Relaxed structures from a DFT study of N on O's site in amorphous In2O3

They can include metastable forms and reference structures, such as a clean host or a free molecule. Learned potentials proposed many of the starting structures, and made any amorphous part.

A periodic cell (In72NO107, charge +1), relaxed in r2SCAN:
180
Lattice="13.4364 0 0 0 13.4364 0 0 0 13.4364" pbc="T T T"
O 12.619 12.092 0.096
O 1.916 3.807 0.208
O 2.762 11.505 0.176
O 11.21 4.092 0.306
O 12.388 1.729 0.378
O 8.417 2.129 0.41
In 7.345 9.626 0.357
O 6.395 7.64 0.471
In 2.3 9.21 0.495
In 6.827 3.526 0.637
O 11.105 7.114 0.634
O 0.236 9.484 0.635
O 1.876 7.141 0.841
In 13.319 3.876 1.063
O 8.048 5.298 1.059
O 9.353 13.026 1.101
O 5.585 10.666 1.23
O 10.748 10.464 1.292
In 13.205 7.26 1.419
In 2.667 13.126 1.482
O 6.667 0.446 1.69
In 3.696 3.871 1.688
In 10.34 5.399 1.663
O 4.512 5.816 1.941
In 10.072 8.581 1.898
In 12.763 10.777 2.043
In 6.546 6.482 2.241
O 8.1 10.33 2.186
O 3.249 1.781 2.275
O 5.726 3.228 2.317
In 12.41 0.911 2.387
In 8.668 1.203 2.373
O 0.975 0.155 2.499
O 12.548 5.502 2.528
O 3.031 8.925 2.451
In 6.672 12.022 2.596
O 13.415 2.784 2.844
O 2.015 4.662 2.848
O 12.032 8.637 2.754
O 10.595 1.854 2.882
In 2.824 6.604 2.937
O 8.637 7.493 2.924
In 9.848 11.661 2.89
In 4.816 9.691 2.995
O 4.293 12.724 2.963
O 11.827 12.422 3.057
In 5.19 1.359 3.165
O 9.747 4.743 3.429
O 0.953 7.585 3.452
In 1.681 1.803 3.709
O 5.869 8.034 3.656
O 0.621 10.995 3.719
O 8.406 12.887 3.687
O 7.923 2.224 4.042
In 0.231 4.572 4.121
In 7.761 9.168 4.094
O 6.869 5.587 4.156
In 1.757 9.382 4.177
O 9.751 9.951 4.174
O 6.234 10.772 4.2
In 12.492 7.624 4.52
In 10.238 3.095 4.576
In 8.921 6.176 4.745
O 3.627 10.178 4.822
O 5.965 0.227 4.934
O 4.718 2.69 4.897
O 0.249 0.888 5.004
In 6.754 3.673 5.017
O 3.467 6.213 5.046
In 4.589 12.037 5.061
In 13.167 12.349 5.086
O 1.652 3.27 5.319
In 7.99 0.565 5.44
O 10.803 6.823 5.41
O 12.099 3.736 5.542
In 5.592 6.754 5.467
O 0.055 6.077 5.611
O 7.876 7.857 5.747
O 11.192 12.194 5.749
O 12.731 9.306 5.814
O 8.807 4.282 5.872
In 10.867 10.168 5.864
In 3.485 4.215 6.027
O 9.808 1.563 6.068
O 1.916 8.687 6.178
O 3.492 13.328 6.325
In 13.423 2.331 6.47
O 5.559 4.833 6.456
In 5.043 1.293 6.598
In 3.891 9.378 6.844
O 6.939 2.296 6.871
In 1.548 6.741 6.903
In 11.678 5.637 6.981
O 5.148 11.107 7.021
O 8.402 12.699 6.994
O 5.013 7.737 7.209
O 0.267 11.913 7.157
In 10.475 13.364 7.307
In 0.656 9.901 7.441
In 9.031 2.933 7.509
O 9.848 9.976 7.594
O 12.248 1.099 7.735
O 4.062 2.768 7.727
In 8.816 8.196 7.663
O 2.591 5.231 7.847
In 6.972 11.568 7.988
O 10.758 4.073 8.236
O 10.479 6.94 8.188
O 2.663 10.457 8.244
In 3.601 12.319 8.194
O 0.86 2.817 8.319
In 5.936 3.885 8.288
O 13.309 6.128 8.317
O 7.777 6.537 8.318
O 5.467 13.32 8.578
O 7.133 9.476 8.704
O 1.933 7.971 8.754
In 13.32 13.061 8.947
O 9.789 1.507 9.022
O 7.971 3.944 9.017
O 12.807 9.472 9.001
O 2.038 0.051 9.064
In 2.695 2.075 9.134
In 6.157 7.494 9.071
O 11.066 12.32 9.165
In 9.399 5.587 9.305
In 11.724 2.499 9.398
In 0.818 4.555 9.439
In 10.936 10.222 9.396
O 5.137 5.425 9.497
In 3.264 6.403 9.56
O 7.96 11.959 9.8
In 0.102 7.698 9.902
O 4.405 8.146 10.048
O 5.794 2.682 10.156
In 2.86 9.546 10.242
O 9.503 8.954 10.289
In 9.434 13.333 10.291
O 12.943 1.141 10.427
In 5.692 0.535 10.553
O 2.658 3.614 10.615
O 12.608 3.984 10.609
O 3.764 11.444 10.64
O 1.439 6.137 10.695
In 7.798 10.071 10.688
In 7.802 2.982 10.848
O 3.653 1.079 10.902
O 0.444 12.127 10.941
O 6.949 7.269 11.094
O 11.973 7.277 11.195
In 2.381 12.855 11.23
O 7.763 0.936 11.276
In 4.892 4.3 11.332
O 1.137 9.093 11.325
N 9.68 5.18 11.43
O 9.685 3.642 11.466
O 11.327 10.375 11.678
O 10.57 0.356 12.038
In 11.779 5.331 11.957
O 3.922 6.059 11.967
O 6.232 9.815 11.992
In 5.184 7.79 12.139
In 10.56 8.431 12.061
O 6.877 4.393 12.159
In 13.354 10.521 12.173
In 13.007 0.367 12.326
In 2.777 2.368 12.396
O 5.688 12.95 12.396
O 3.686 9.2 12.469
In 7.988 6.3 12.602
O 8.455 11.338 12.561
In 1.97 5.77 12.704
In 4.689 11.125 12.676
O 1.735 0.622 12.901
In 10.406 2.256 13.144
In 10.465 11.833 13.124
O 4.584 3.192 13.164
In 7.609 13.319 13.174
O 13.376 5.623 13.266
O 8.934 8.304 13.292

A periodic cell (In72NO107, charge +1), relaxed in HSE06:
180
Lattice="13.4364 0 0 0 13.4364 0 0 0 13.4364" pbc="T T T"
O 12.601 12.106 0.068
O 1.867 3.814 0.183
O 11.213 4.085 0.303
O 2.807 11.483 0.294
O 12.366 1.711 0.365
In 7.348 9.604 0.361
O 8.463 2.138 0.451
O 6.396 7.64 0.483
In 2.314 9.229 0.551
O 0.261 9.528 0.645
In 6.914 3.543 0.67
O 11.105 7.101 0.669
O 1.849 7.159 0.845
In 13.318 3.893 1.066
O 8.058 5.327 1.061
O 9.354 13.009 1.097
O 5.603 10.648 1.25
O 10.763 10.456 1.296
In 13.204 7.252 1.435
In 2.692 13.116 1.538
In 3.695 3.858 1.64
O 6.695 0.412 1.682
In 10.36 5.39 1.667
O 4.513 5.799 1.915
In 10.094 8.574 1.885
In 12.768 10.764 2.064
O 5.709 3.198 2.235
In 6.527 6.479 2.243
O 8.119 10.31 2.178
O 3.258 1.776 2.289
In 12.412 0.901 2.358
In 8.689 1.179 2.382
O 0.979 0.169 2.49
O 12.573 5.484 2.524
O 3.063 8.892 2.483
In 6.698 12.001 2.59
O 13.408 2.777 2.834
O 2.022 4.654 2.822
O 12.049 8.625 2.761
O 10.605 1.808 2.93
In 2.837 6.583 2.931
O 8.681 7.5 2.932
In 9.861 11.652 2.88
In 4.841 9.675 3.009
O 11.838 12.415 3.042
O 4.317 12.745 2.984
In 5.221 1.365 3.151
O 9.758 4.713 3.412
O 0.97 7.581 3.474
In 1.678 1.822 3.689
O 5.912 8.034 3.655
O 8.422 12.871 3.685
O 0.611 10.966 3.757
O 7.874 2.198 4.019
In 0.248 4.574 4.119
O 6.889 5.579 4.147
In 7.795 9.156 4.091
In 1.781 9.369 4.193
O 9.758 9.98 4.196
O 6.255 10.763 4.189
In 12.506 7.628 4.536
In 10.268 3.088 4.58
In 8.943 6.162 4.718
O 3.642 10.184 4.825
O 5.973 0.236 4.933
O 4.749 2.721 4.872
O 0.347 0.868 5.044
In 6.78 3.677 5.036
O 3.561 6.195 4.973
In 4.622 12.036 5.057
In 13.204 12.355 5.109
O 1.671 3.29 5.296
In 7.99 0.555 5.426
O 10.833 6.761 5.38
O 12.122 3.715 5.529
In 5.624 6.753 5.468
O 0.06 6.07 5.618
O 7.913 7.838 5.738
O 12.718 9.277 5.85
O 11.239 12.198 5.772
O 8.818 4.263 5.852
In 10.883 10.186 5.87
In 3.501 4.261 5.996
O 9.787 1.566 6.063
O 1.927 8.683 6.196
O 3.533 13.335 6.318
In 5.031 1.338 6.542
In 0.012 2.333 6.457
O 5.581 4.838 6.464
In 3.908 9.389 6.841
O 6.924 2.303 6.877
In 11.667 5.625 6.983
In 1.475 6.76 6.958
O 5.162 11.117 7.007
O 8.397 12.706 6.988
O 5.053 7.771 7.191
O 0.288 11.891 7.172
In 10.469 13.375 7.295
In 9.012 2.93 7.501
In 0.666 9.887 7.465
O 9.858 9.944 7.582
O 12.255 1.1 7.712
O 4.056 2.775 7.706
In 8.803 8.191 7.663
O 2.613 5.284 7.801
In 6.962 11.602 8.009
O 10.743 4.062 8.219
O 10.44 6.904 8.162
In 3.609 12.329 8.164
O 0.849 2.85 8.299
In 5.909 3.894 8.299
O 13.284 6.107 8.341
O 2.698 10.457 8.256
O 7.761 6.579 8.383
O 5.465 13.266 8.643
O 7.11 9.51 8.736
O 1.884 7.983 8.766
In 13.308 13.06 8.932
O 2.037 0.063 9.024
O 9.793 1.509 9.004
O 7.957 3.94 9.011
O 12.778 9.457 8.987
In 2.681 2.091 9.097
In 6.136 7.534 9.097
O 11.059 12.328 9.142
In 9.382 5.575 9.303
In 11.722 2.49 9.361
In 10.925 10.242 9.379
In 0.78 4.542 9.483
O 5.097 5.413 9.515
In 3.238 6.399 9.552
O 8.005 11.973 9.791
In 0.081 7.709 9.925
O 4.363 8.136 10.054
O 5.778 2.701 10.165
O 9.486 9.008 10.288
In 2.847 9.552 10.261
In 9.436 13.361 10.286
O 12.909 1.127 10.407
In 5.667 0.558 10.579
O 2.567 3.601 10.577
O 12.553 3.975 10.606
O 1.428 6.143 10.695
In 7.786 10.12 10.701
O 3.715 11.429 10.718
In 7.774 2.992 10.846
O 3.633 1.104 10.865
O 0.439 12.13 10.92
O 6.881 7.226 11.123
O 11.939 7.27 11.192
In 2.361 12.891 11.165
O 7.75 0.955 11.288
O 1.112 9.118 11.306
In 4.891 4.322 11.36
N 9.656 5.173 11.429
O 9.627 3.673 11.497
O 11.336 10.375 11.681
O 10.541 0.361 12.033
In 11.754 5.333 11.96
O 3.895 6.059 11.988
In 10.542 8.455 12.025
O 6.233 9.815 12.008
O 6.864 4.371 12.196
In 5.156 7.786 12.168
In 13.354 10.54 12.179
In 13.005 0.368 12.309
In 2.713 2.382 12.353
O 5.698 12.93 12.388
O 3.674 9.193 12.506
In 7.982 6.303 12.598
O 8.461 11.336 12.568
In 1.946 5.788 12.711
In 4.678 11.122 12.704
O 1.717 0.616 12.843
In 10.41 2.258 13.124
O 4.492 3.192 13.115
In 10.467 11.83 13.126
In 7.613 13.301 13.168
O 13.353 5.638 13.256
O 8.943 8.291 13.268

A periodic cell (In72NO107, net moment 1 μB), relaxed in r2SCAN:
180
Lattice="13.4364 0 0 0 13.4364 0 0 0 13.4364" pbc="T T T"
O 12.641 12.019 0.113
O 1.945 3.791 0.217
O 2.752 11.498 0.222
O 11.139 4.035 0.261
O 12.398 1.678 0.389
O 8.431 2.145 0.403
In 7.327 9.687 0.365
O 6.388 7.667 0.463
In 2.274 9.191 0.506
In 6.857 3.553 0.622
O 11.075 7.082 0.645
O 0.214 9.437 0.635
O 1.851 7.111 0.819
In 13.288 3.834 1.027
O 8.026 5.347 1.063
O 9.365 13.043 1.09
O 5.56 10.685 1.245
O 10.733 10.466 1.34
In 13.177 7.223 1.389
In 2.677 13.146 1.49
In 10.325 5.351 1.634
O 6.664 0.459 1.692
In 3.71 3.885 1.683
O 4.51 5.84 1.937
In 10.065 8.564 1.877
In 12.76 10.768 2.034
O 8.072 10.374 2.208
O 3.266 1.794 2.284
O 5.734 3.256 2.298
In 6.532 6.506 2.253
In 12.416 0.91 2.418
In 8.673 1.222 2.362
O 0.993 0.165 2.527
O 12.544 5.459 2.5
O 3.029 8.905 2.453
In 6.65 12.046 2.62
O 12.018 8.614 2.745
O 13.424 2.785 2.833
O 10.598 1.855 2.902
O 2.041 4.656 2.868
In 2.817 6.605 2.94
O 8.611 7.524 2.93
In 9.842 11.676 2.902
In 4.799 9.711 3.006
O 4.303 12.745 2.98
O 11.831 12.423 3.068
In 5.216 1.393 3.174
O 9.719 4.74 3.412
O 0.942 7.581 3.44
In 1.688 1.82 3.723
O 5.854 8.053 3.663
O 0.61 10.995 3.715
O 8.402 12.909 3.68
O 7.87 2.222 4.023
In 0.239 4.574 4.11
In 7.751 9.195 4.098
O 6.861 5.603 4.163
In 1.742 9.379 4.168
O 9.737 9.975 4.197
O 6.214 10.787 4.221
In 12.483 7.634 4.52
In 10.253 3.115 4.573
In 8.915 6.194 4.73
O 3.603 10.203 4.817
O 4.729 2.706 4.911
O 5.964 0.237 4.95
O 0.22 0.911 5.006
In 6.763 3.692 5.034
O 3.469 6.221 5.053
In 4.575 12.058 5.077
In 13.163 12.362 5.085
O 1.652 3.275 5.324
In 7.997 0.575 5.434
O 10.806 6.794 5.387
In 5.591 6.765 5.478
O 12.101 3.75 5.552
O 0.057 6.085 5.593
O 7.865 7.872 5.742
O 12.71 9.32 5.811
O 11.187 12.223 5.756
O 8.811 4.297 5.864
In 10.853 10.202 5.88
O 9.809 1.582 6.03
In 3.495 4.218 6.044
O 1.896 8.702 6.169
O 3.495 13.353 6.354
In 13.405 2.334 6.508
O 5.575 4.847 6.478
In 5.065 1.303 6.615
In 3.865 9.394 6.839
O 6.958 2.316 6.884
In 1.548 6.745 6.887
O 8.394 12.668 6.949
In 11.667 5.622 6.979
O 5.128 11.118 7.033
O 4.989 7.756 7.204
O 0.26 11.935 7.159
In 10.466 13.392 7.316
In 0.632 9.917 7.439
In 9.047 2.945 7.5
O 9.836 9.988 7.605
In 8.796 8.214 7.66
O 12.223 1.15 7.791
O 4.118 2.782 7.754
O 2.609 5.243 7.829
In 6.973 11.576 7.986
O 10.469 6.956 8.15
O 2.642 10.472 8.239
In 3.606 12.328 8.219
O 0.972 2.817 8.273
In 5.99 3.891 8.314
O 10.735 4.085 8.273
O 13.312 6.108 8.291
O 7.745 6.555 8.298
O 5.482 13.326 8.595
O 1.922 7.967 8.729
O 7.102 9.482 8.689
O 9.7 1.374 8.887
O 12.79 9.45 8.992
In 13.295 13.107 8.959
O 2.033 0.058 9.084
In 2.74 2.079 9.14
O 8.025 3.962 9.052
In 6.129 7.516 9.062
O 11.091 12.3 9.162
In 9.373 5.642 9.304
In 0.821 4.527 9.409
In 10.925 10.214 9.413
O 5.155 5.435 9.497
In 11.53 2.502 9.599
In 3.265 6.386 9.552
O 7.987 11.911 9.795
In 0.105 7.671 9.88
O 4.363 8.152 10.04
O 5.912 2.702 10.195
In 2.831 9.555 10.227
O 9.468 8.929 10.251
In 9.445 13.298 10.299
O 12.915 1.154 10.466
In 5.735 0.573 10.566
O 2.694 3.62 10.617
O 12.641 4.009 10.585
O 3.742 11.447 10.637
O 1.461 6.117 10.666
In 7.76 10.032 10.69
O 3.687 1.084 10.895
In 8.005 2.965 10.886
O 0.438 12.11 10.954
O 6.882 7.356 11.085
O 10.062 2.968 11.217
In 2.372 12.874 11.219
O 7.786 0.892 11.294
In 4.998 4.325 11.337
O 12.079 7.241 11.257
O 1.129 9.075 11.306
N 9.664 5.868 11.425
O 11.295 10.273 11.692
In 11.686 5.239 11.927
O 10.626 0.145 12.034
O 3.936 6.042 11.984
In 10.509 8.275 11.989
O 6.188 9.845 12.002
O 7.032 4.414 12.127
In 5.128 7.821 12.139
In 13.321 10.467 12.159
In 13.009 0.297 12.336
In 2.828 2.382 12.384
O 5.667 12.967 12.41
O 3.647 9.222 12.473
In 7.926 6.455 12.648
O 8.408 11.317 12.59
In 1.947 5.736 12.676
In 4.656 11.149 12.687
O 1.767 0.631 12.9
In 10.428 2.115 13.085
O 4.651 3.222 13.149
In 10.441 11.74 13.125
O 13.341 5.551 13.23
In 7.6 13.305 13.186
O 8.941 8.401 13.323

A periodic cell (In72NO107, net moment 1 μB), relaxed in HSE06:
180
Lattice="13.4364 0 0 0 13.4364 0 0 0 13.4364" pbc="T T T"
O 12.632 12.038 0.1
O 1.903 3.797 0.197
O 11.151 4.038 0.256
O 2.803 11.496 0.325
O 12.375 1.665 0.384
In 7.333 9.667 0.368
O 8.492 2.159 0.457
O 6.401 7.662 0.471
In 2.29 9.214 0.559
O 0.243 9.485 0.648
In 6.958 3.567 0.656
O 11.085 7.065 0.673
O 1.833 7.135 0.824
In 13.295 3.853 1.034
O 8.044 5.376 1.069
O 9.366 13.019 1.092
O 10.754 10.456 1.34
O 5.577 10.658 1.258
In 13.185 7.218 1.414
In 3.711 3.869 1.627
In 10.351 5.343 1.643
In 2.732 13.145 1.554
O 6.694 0.419 1.667
O 4.508 5.828 1.899
In 10.094 8.555 1.869
In 12.772 10.78 2.043
O 5.713 3.247 2.2
O 8.088 10.356 2.2
O 3.303 1.783 2.314
In 6.512 6.494 2.251
In 12.424 0.904 2.396
In 8.694 1.193 2.376
O 1.012 0.181 2.51
O 12.569 5.445 2.508
O 3.055 8.885 2.484
In 6.659 12.025 2.613
O 13.418 2.78 2.826
O 2.049 4.651 2.836
O 12.04 8.597 2.753
In 2.838 6.586 2.934
O 8.664 7.524 2.938
In 9.849 11.666 2.888
O 10.602 1.81 2.966
In 4.823 9.691 3.02
O 4.359 12.757 3.001
O 11.839 12.424 3.054
In 5.302 1.421 3.183
O 9.723 4.689 3.391
O 0.965 7.572 3.466
In 1.697 1.838 3.702
O 5.898 8.047 3.654
O 8.409 12.888 3.678
O 0.595 10.969 3.753
O 7.669 2.139 3.958
In 0.274 4.582 4.112
In 7.784 9.182 4.087
O 6.883 5.591 4.153
In 1.758 9.367 4.184
O 9.745 10 4.212
O 6.233 10.769 4.212
In 12.494 7.632 4.536
In 10.332 3.121 4.589
In 8.937 6.172 4.696
O 3.613 10.201 4.822
O 4.754 2.734 4.899
O 5.955 0.222 4.99
O 0.302 0.895 5.031
O 3.573 6.202 4.971
In 6.784 3.695 5.059
In 4.595 12.05 5.078
In 13.191 12.37 5.108
O 1.678 3.293 5.297
In 7.979 0.554 5.418
O 10.835 6.715 5.354
O 12.14 3.737 5.55
In 5.628 6.765 5.479
O 0.066 6.081 5.605
O 7.901 7.851 5.726
O 8.82 4.259 5.824
O 12.69 9.288 5.845
O 11.223 12.229 5.772
In 10.864 10.221 5.884
O 9.765 1.588 6.002
In 3.514 4.267 6.012
O 1.9 8.697 6.189
O 3.513 13.352 6.349
In 13.432 2.328 6.497
O 5.599 4.855 6.489
In 5.04 1.337 6.573
In 3.875 9.4 6.838
O 6.938 2.326 6.897
O 8.387 12.674 6.947
In 11.66 5.616 6.992
In 1.473 6.764 6.954
O 5.132 11.123 7.026
O 5.033 7.792 7.186
O 0.268 11.915 7.173
In 10.455 13.408 7.297
In 9.017 2.94 7.487
In 0.634 9.908 7.459
O 9.847 9.957 7.593
O 4.106 2.787 7.738
In 8.778 8.216 7.65
O 12.221 1.149 7.761
O 2.641 5.303 7.777
In 6.955 11.613 8.004
O 10.425 6.929 8.123
O 0.956 2.862 8.244
O 10.707 4.077 8.25
O 2.666 10.469 8.248
In 3.602 12.336 8.191
In 5.958 3.89 8.325
O 13.288 6.09 8.325
O 7.723 6.601 8.348
O 5.47 13.283 8.647
O 1.88 7.977 8.75
O 7.085 9.517 8.725
O 9.695 1.378 8.863
In 13.267 13.115 8.947
O 2.018 0.067 9.047
O 8.008 3.964 9.04
O 12.764 9.436 8.982
In 2.71 2.09 9.097
In 6.109 7.555 9.089
O 11.076 12.309 9.138
In 9.347 5.638 9.294
In 10.918 10.235 9.395
In 0.777 4.508 9.468
O 5.115 5.412 9.517
In 11.496 2.512 9.588
In 3.242 6.372 9.552
O 8.014 11.943 9.785
In 0.091 7.687 9.913
O 4.325 8.136 10.048
O 5.905 2.717 10.206
In 2.822 9.558 10.239
O 9.456 8.99 10.268
In 9.448 13.33 10.295
O 12.857 1.152 10.448
In 5.71 0.592 10.586
O 2.546 3.594 10.567
O 12.572 4.024 10.592
O 1.449 6.127 10.677
In 7.757 10.104 10.7
O 3.693 11.433 10.702
O 3.669 1.11 10.849
In 7.985 2.959 10.871
O 0.427 12.13 10.942
O 6.807 7.263 11.115
O 10.027 2.933 11.203
In 2.358 12.909 11.164
O 7.769 0.899 11.313
O 12.041 7.255 11.254
O 1.11 9.11 11.292
In 5.042 4.36 11.375
N 9.644 5.851 11.413
O 11.313 10.294 11.694
In 11.674 5.272 11.948
O 10.599 0.139 12.032
O 3.915 6.035 12.001
In 10.505 8.331 11.97
O 6.196 9.83 12.008
O 7.05 4.378 12.163
In 5.106 7.811 12.167
In 13.33 10.499 12.169
In 13.011 0.308 12.322
In 2.766 2.404 12.327
O 5.676 12.936 12.392
O 3.641 9.213 12.512
O 8.415 11.306 12.598
In 1.934 5.755 12.691
In 7.935 6.467 12.655
In 4.65 11.139 12.705
O 1.743 0.64 12.832
In 10.436 2.121 13.061
O 4.56 3.223 13.086
In 10.45 11.745 13.13
O 13.333 5.571 13.237
In 7.601 13.277 13.179
O 8.958 8.391 13.312

A periodic cell (In72NO107, charge -1), relaxed in r2SCAN:
180
Lattice="13.4364 0 0 0 13.4364 0 0 0 13.4364" pbc="T T T"
O 2.842 11.769 0.009
O 12.641 11.983 0.112
O 1.954 3.777 0.281
O 11.128 4 0.286
O 12.386 1.647 0.439
O 8.45 2.148 0.449
In 2.228 9.041 0.42
In 7.365 9.671 0.372
O 6.435 7.663 0.493
O 0.22 9.425 0.645
In 6.856 3.536 0.65
O 11.061 6.976 0.73
O 1.822 7.029 0.853
In 13.253 3.786 1.045
O 8.021 5.324 1.108
O 9.393 13.048 1.108
O 5.579 10.688 1.242
In 13.14 7.159 1.402
O 10.742 10.459 1.365
In 2.738 13.223 1.486
O 6.679 0.47 1.703
In 3.72 3.895 1.709
In 10.27 5.283 1.657
In 10.084 8.527 1.83
O 4.512 5.868 1.954
In 12.767 10.758 2.04
O 8.072 10.398 2.217
O 3.317 1.795 2.331
O 5.724 3.298 2.321
In 6.543 6.507 2.279
In 8.697 1.224 2.402
O 3.005 8.946 2.402
In 12.442 0.899 2.463
O 12.575 5.404 2.547
O 1.043 0.147 2.554
In 6.641 12.052 2.625
O 12.03 8.591 2.756
O 0.02 2.762 2.863
In 9.841 11.676 2.899
O 10.612 1.854 2.975
O 2.105 4.632 2.961
In 2.83 6.598 2.983
O 8.619 7.535 2.951
In 4.794 9.707 2.986
O 4.338 12.747 2.991
O 11.842 12.418 3.079
In 5.299 1.429 3.233
O 9.7 4.715 3.459
O 0.963 7.564 3.469
O 5.848 8.06 3.682
O 0.586 10.973 3.749
O 8.404 12.912 3.7
In 1.727 1.812 3.756
O 7.691 2.165 4.001
In 0.276 4.565 4.146
In 7.757 9.208 4.103
O 6.866 5.619 4.202
In 1.752 9.373 4.158
O 9.737 9.992 4.207
O 6.204 10.786 4.223
In 12.491 7.624 4.538
In 10.334 3.144 4.63
In 8.918 6.214 4.757
O 3.605 10.195 4.808
O 5.948 0.222 5.02
O 0.237 0.912 5.023
O 4.735 2.72 4.96
In 6.773 3.711 5.086
O 3.485 6.245 5.095
In 4.553 12.065 5.087
In 13.181 12.366 5.111
O 1.674 3.261 5.37
O 10.821 6.766 5.407
In 7.985 0.584 5.452
In 5.609 6.791 5.519
O 12.149 3.75 5.594
O 0.069 6.087 5.628
O 7.881 7.903 5.771
O 11.199 12.253 5.761
O 8.809 4.297 5.878
O 12.698 9.299 5.854
In 10.864 10.23 5.869
O 9.787 1.612 6.031
In 3.507 4.23 6.079
O 1.897 8.714 6.18
O 3.469 13.355 6.38
In 0.011 2.328 6.544
O 5.581 4.87 6.52
In 5.051 1.303 6.662
In 3.87 9.41 6.838
O 6.956 2.338 6.926
In 1.557 6.764 6.914
In 11.673 5.661 7.04
O 5.112 11.141 7.04
O 8.406 12.679 6.956
O 4.992 7.778 7.246
O 0.252 11.94 7.187
In 10.478 13.424 7.32
In 9.045 2.983 7.532
In 0.634 9.923 7.457
O 9.865 10.041 7.6
In 8.813 8.278 7.718
O 12.244 1.161 7.805
O 4.109 2.789 7.798
O 2.612 5.258 7.85
In 6.954 11.623 7.981
O 10.485 7.003 8.198
O 2.639 10.48 8.234
O 0.985 2.823 8.324
O 10.738 4.118 8.294
O 13.328 6.143 8.332
O 7.76 6.613 8.328
In 3.593 12.343 8.268
In 5.988 3.895 8.35
O 5.472 13.369 8.592
O 7.069 9.552 8.712
O 1.94 7.986 8.764
O 9.71 1.401 8.869
In 13.316 13.127 9.004
O 2.033 0.061 9.146
O 8.031 4.013 9.082
In 6.145 7.556 9.111
O 12.845 9.494 9.069
In 2.747 2.063 9.201
O 11.094 12.351 9.173
In 0.817 4.539 9.442
In 9.369 5.714 9.398
In 10.962 10.274 9.406
O 5.154 5.442 9.526
In 11.54 2.541 9.62
In 3.283 6.398 9.569
O 7.934 12.037 9.799
In 0.147 7.687 9.942
O 4.372 8.156 10.094
O 9.418 9.035 10.129
O 5.918 2.718 10.217
In 2.869 9.585 10.217
In 9.458 13.362 10.314
O 12.887 1.169 10.494
In 5.763 0.589 10.576
O 12.618 4.074 10.611
O 3.792 11.461 10.595
O 2.699 3.625 10.655
O 1.496 6.116 10.687
In 7.771 10.165 10.691
In 8.027 3.013 10.912
O 3.702 1.057 10.955
O 0.452 12.101 10.99
O 6.859 7.27 11.121
O 10.076 2.899 11.221
O 7.808 0.945 11.323
In 5.008 4.341 11.37
O 1.246 9.1 11.405
In 2.407 12.823 11.378
N 9.716 6.07 11.454
O 12.281 7.378 11.469
O 11.255 10.258 11.657
In 10.408 8.154 11.776
In 11.642 5.319 11.968
O 3.934 6.039 12.044
O 6.233 9.822 12
O 10.631 0.12 12.059
In 13.273 10.415 12.138
O 7.025 4.398 12.17
In 5.156 7.799 12.189
In 13.003 0.284 12.355
In 2.832 2.393 12.408
O 5.736 12.97 12.402
O 3.729 9.251 12.568
O 8.412 11.345 12.587
In 1.933 5.673 12.689
In 7.989 6.409 12.657
In 4.734 11.159 12.683
O 1.679 0.733 12.908
In 10.437 2.091 13.096
In 10.448 11.699 13.125
O 4.654 3.221 13.175
In 7.64 13.34 13.207
O 13.333 5.487 13.251
O 9.003 8.445 13.323
